Relaxed point defects in MgCd2ZnSe4 (I-4)

Each is one defect in a periodic cell, named by the atoms that it adds and removes. Nearby atoms may have rearranged, and its site needn't be the most stable one. Unless it was free, the lattice is the bulk crystal's, which may come from another functional.

K in place of one Cd atom (Cd11KMg6Se24Zn6, charge +1), loosely relaxed in r2SCAN+rVV10:
48
Lattice="2.973 -8.9191 -5.9215 2.973 8.9191 -5.9215 8.9191 -2.973 5.9215" pbc="T T T"
Cd 5.946 -3.023 -8.788
Se 4.437 -1.253 -7.559
Se 10.087 -1.405 -7.535
Se 7.645 -4.476 -7.437
Se 6.778 2.116 -7.271
Se 5.049 3.809 -7.192
Mg 3.137 -2.76 -6.012
Cd 5.996 -5.785 -5.901
Mg 8.926 -2.972 -5.842
Cd 5.867 0.056 -5.753
Cd 6.137 5.782 -5.779
Mg 3.109 2.813 -5.739
Se 12.744 -2.145 -5.056
Se 4.794 -3.927 -4.553
Se 10.36 1.577 -4.64
Se 4.398 7.381 -4.576
Se 7.328 -7.515 -4.38
Se 7.549 -1.411 -4.381
Se 10.273 -4.489 -4.292
K 2.709 -5.966 -4.16
Se 4.447 1.482 -4.078
Se 7.517 4.342 -4.104
Zn 6.106 -9.302 -3.464
Zn 11.782 -2.994 -3.028
Zn 6.11 -2.781 -2.939
Cd 9.028 0.117 -2.86
Zn 5.993 2.909 -2.854
Cd 8.826 -6.022 -2.771
Cd 9.029 5.971 -2.676
Cd 2.896 -0.068 -2.635
Se 10.615 4.108 -1.575
Se 10.62 -1.474 -1.5
Se 10.645 -7.423 -1.441
Se 7.305 -4.328 -1.446
Se 4.63 -1.577 -1.375
Se 7.344 1.489 -1.404
Se 1.322 1.609 -1.349
Cd 8.839 -8.896 -0.255
Mg 11.834 5.805 -0.158
Mg 5.78 -5.772 -0.01
Cd 8.952 -2.858 0.012
Mg 5.971 -0.005 0.111
Cd 8.876 2.961 0.13
Se 10.457 -4.502 1.506
Se 10.437 1.339 1.523
Se 7.489 -1.372 1.653
Zn 8.634 -5.688 2.402
Zn 8.977 0.03 2.984

K in place of one Cd atom (Cd11KMg6Se24Zn6, charge +2, atomic moments summing to 0.7 μB), loosely relaxed in r2SCAN+rVV10:
48
Lattice="2.973 -8.9191 -5.9215 2.973 8.9191 -5.9215 8.9191 -2.973 5.9215" pbc="T T T"
Se 7.774 1.741 -7.558
Se 10.237 -1.387 -7.363
Se 7.529 -4.356 -7.3
Se 4.307 4.512 -7.304
K 6.717 -1.044 -7.095
Se 3.757 -0.942 -6.931
Mg 2.964 -8.855 -5.899
Cd 5.874 -5.942 -5.889
Mg 8.955 3.064 -5.786
Mg 9.111 -2.998 -5.687
Se 4.405 0.684 -5.283
Se 7.488 -7.45 -4.467
Se 4.465 -4.288 -4.421
Se 10.485 1.646 -4.372
Se 7.338 4.45 -4.373
Se 4.575 7.691 -4.372
Se 10.61 -4.443 -4.278
Se 13.345 -1.575 -4.319
Se 7.468 -1.728 -4.234
Cd 3.465 5.51 -3.574
Cd 2.931 -0.066 -3.132
Cd 8.744 0.212 -3.116
Zn 6.137 -8.717 -2.965
Cd 8.935 -5.925 -2.875
Cd 2.937 -5.848 -2.917
Zn 5.881 -2.991 -2.936
Zn 11.706 -2.74 -2.949
Zn 11.772 2.954 -2.756
Zn 6.318 3.435 -2.497
Se 4.579 -1.455 -1.578
Se 10.209 -1.395 -1.638
Se 10.57 -7.476 -1.494
Se 7.281 -4.391 -1.518
Se 1.452 1.482 -1.546
Se 7.315 1.602 -1.431
Se 10.454 4.479 -1.413
Mg 11.877 -0.253 -0.163
Cd 2.989 -2.835 -0.061
Cd 8.951 -8.908 0.038
Cd 8.863 -2.954 0.02
Mg 5.951 -0.011 0.001
Cd 9.067 2.888 0.104
Mg 11.659 -5.948 0.207
Se 10.456 1.13 1.497
Se 7.466 -1.322 1.558
Se 10.1 -4.619 1.652
Cd 5.942 -2.869 3.024
Zn 8.93 -0.059 3.051

K in place of one Cd atom (Cd11KMg6Se24Zn6, charge +3), relaxed in r2SCAN+rVV10:
48
Lattice="2.973 -8.9191 -5.9215 2.973 8.9191 -5.9215 8.9191 -2.973 5.9215" pbc="T T T"
Cd 5.872 -3.044 -8.99
Se 4.368 -1.316 -7.721
Se 10.149 -1.334 -7.429
Se 6.811 2.139 -7.418
Se 5.024 3.773 -7.346
Cd 6.302 -5.957 -6.097
Cd 5.735 0.137 -6.052
Mg 8.901 -3.049 -6.039
Mg 3.056 -2.557 -6.047
Mg 3.082 2.767 -5.858
Mg 8.726 3.015 -5.888
Cd 5.987 5.676 -5.766
Se 5.386 -3.456 -4.737
Se 7.092 -1.756 -4.654
Se 13.123 -1.767 -4.583
Se 10.275 1.44 -4.553
Se 4.421 7.424 -4.577
Se 10.263 -4.445 -4.442
K 3.244 -5.542 -4.32
Se 7.338 -7.472 -4.249
Se 4.404 1.402 -4.202
Se 7.504 4.316 -4.15
Zn 6.1 -9.306 -3.382
Zn 11.718 -3.008 -3.157
Zn 5.965 2.837 -3.029
Cd 8.954 -5.962 -2.769
Cd 8.94 5.985 -2.709
Cd 2.86 -0.049 -2.646
Cd 9.1 0.159 -2.594
Zn 5.938 -2.954 -2.414
Se 4.662 4.445 -1.751
Se 10.527 -1.655 -1.481
Se 7.194 1.426 -1.452
Se 10.525 4.224 -1.494
Se 10.697 -7.375 -1.369
Se 7.382 -4.444 -1.286
Se 1.349 1.657 -1.307
Se 4.508 -1.531 -1.214
Cd 8.976 -8.932 -0.114
Mg 11.789 5.898 -0.058
Cd 8.807 2.894 0.04
Cd 8.956 -2.918 0.229
Mg 5.962 -0.014 0.239
Se 10.38 1.272 1.403
Se 10.41 -4.666 1.683
Se 7.499 -1.356 1.749
Zn 8.456 -5.754 2.522
Zn 9.011 0.079 3.03

K in place of one Cd atom (Cd31KMg16Se64Zn16, charge -1), relaxed in r2SCAN+rVV10:
128
Lattice="0 -11.8922 -11.8431 -11.8922 0 -11.8431 11.8922 0 -11.8431" pbc="T T T"
Se 1.789 -10.595 -30.959
Cd -5.938 -11.869 -29.588
Cd 0.005 -5.934 -29.586
Se -1.448 -10.287 -28.085
Se 4.527 -10.291 -28.067
Se 1.457 -7.555 -28.079
Zn 0.001 -8.92 -26.657
Cd -2.967 -11.887 -26.626
Zn 5.943 -8.927 -26.648
Cd 2.973 -5.948 -26.624
Se -4.592 -10.355 -25.201
Se 1.366 -10.361 -25.208
Se 7.261 -10.383 -25.233
Se -1.37 -7.483 -25.212
Se 4.591 -7.486 -25.201
Se 1.349 -4.41 -25.21
Mg -5.96 -11.888 -23.69
Cd -2.975 -8.918 -23.681
Cd 2.974 -8.924 -23.681
Cd 8.876 -8.943 -23.721
Mg -0.016 -5.941 -23.695
Cd 2.951 -2.967 -23.682
Se 10.13 -10.793 -22.419
Se -7.484 -10.536 -22.173
Se -1.524 -10.534 -22.172
Se 4.417 -10.53 -22.163
Se -4.419 -7.313 -22.161
Se 1.515 -7.312 -22.176
Se 7.483 -7.308 -22.172
Se -1.541 -4.574 -22.173
Se 4.395 -4.604 -22.198
Se 1.525 -1.35 -22.174
K 11.813 -8.947 -20.789
Zn 2.97 -11.891 -20.725
Cd -5.972 -8.923 -20.718
Cd -0.004 -8.921 -20.717
Cd 5.965 -8.917 -20.717
Zn 2.964 -5.951 -20.731
Zn -2.971 -5.947 -20.729
Zn 8.893 -5.92 -20.69
Cd -0.015 -2.948 -20.726
Zn 2.991 -0.02 -20.696
Cd -5.957 -2.986 -20.626
Se -4.344 -10.458 -19.287
Se 1.599 -10.459 -19.278
Se 7.566 -10.467 -19.288
Se -7.553 -7.369 -19.276
Se -1.61 -7.386 -19.279
Se 4.326 -7.391 -19.29
Se 1.598 -4.505 -19.297
Se 7.494 -4.461 -19.299
Se 4.361 -1.489 -19.294
Se -1.623 -1.427 -19.28
Se -4.31 -4.525 -19.247
Se 10.08 -7.207 -19.076
Mg -2.982 -8.925 -17.77
Mg 2.965 -8.919 -17.765
Cd 0.003 -5.94 -17.757
Cd 5.952 -5.949 -17.771
Mg -8.926 -2.971 -17.752
Mg -2.955 -2.961 -17.759
Mg 2.971 -2.979 -17.773
Mg 8.899 -2.987 -17.783
Cd 0.018 -0.004 -17.755
Cd 5.921 -0.013 -17.774
Mg -8.878 -8.928 -17.735
Mg 8.877 -8.91 -17.727
Cd -5.939 -5.958 -17.744
Se 4.493 -4.348 -16.255
Se 7.376 -1.618 -16.261
Se -1.458 -10.286 -16.243
Se 4.486 -10.279 -16.233
Se -4.493 -7.562 -16.231
Se 1.444 -7.552 -16.242
Se 7.347 -7.56 -16.221
Se -7.388 -4.336 -16.239
Se -1.441 -4.334 -16.239
Se 10.432 -4.325 -16.247
Se -4.499 -1.607 -16.24
Se 1.445 -1.631 -16.24
Zn -0.007 -8.917 -14.802
Zn 5.93 -8.916 -14.793
Cd -2.963 -5.946 -14.787
Cd 2.978 -5.943 -14.781
Cd 8.908 -5.948 -14.816
Zn -5.945 -2.972 -14.804
Zn 0.006 -2.965 -14.809
Zn 5.936 -2.982 -14.816
Zn 11.871 -2.993 -14.826
Cd 2.971 -0.011 -14.811
Cd 8.894 -0.012 -14.802
Se 1.354 -10.354 -13.356
Se -1.362 -7.484 -13.352
Se 4.604 -7.472 -13.369
Se -4.582 -4.406 -13.359
Se 1.375 -4.369 -13.389
Se 7.304 -4.413 -13.372
Se 10.502 -1.59 -13.412
Se -7.316 -1.538 -13.365
Se -1.358 -1.539 -13.356
Se 4.572 -1.549 -13.372
Mg 0.024 -5.901 -11.885
Mg 11.866 -0.065 -11.912
Cd 2.98 -8.896 -11.843
Mg -5.935 -5.955 -11.844
Mg 5.952 -5.938 -11.842
Cd -2.962 -2.98 -11.824
Cd 2.995 -2.997 -11.817
Cd 8.888 -2.953 -11.832
Mg 0.013 -0.009 -11.845
Mg 5.929 -0.023 -11.847
Se 1.699 -7.101 -10.497
Se -1.529 -4.594 -10.321
Se 4.484 -4.541 -10.306
Se -4.413 -1.351 -10.345
Se 1.536 -1.372 -10.321
Se 7.383 -1.434 -10.309
Zn 3.016 -5.909 -8.91
Cd -5.966 -2.973 -8.93
Cd 0.01 -2.996 -8.871
Zn 8.855 -0.061 -8.929
Zn -2.976 -0.001 -8.886
Se 1.633 -4.509 -7.43
Se -1.616 -1.448 -7.449
Se 4.319 -1.415 -7.402
Cd -0.021 -0.009 -5.913
Se 1.43 -1.613 -4.399
Cd 2.953 0 -2.947
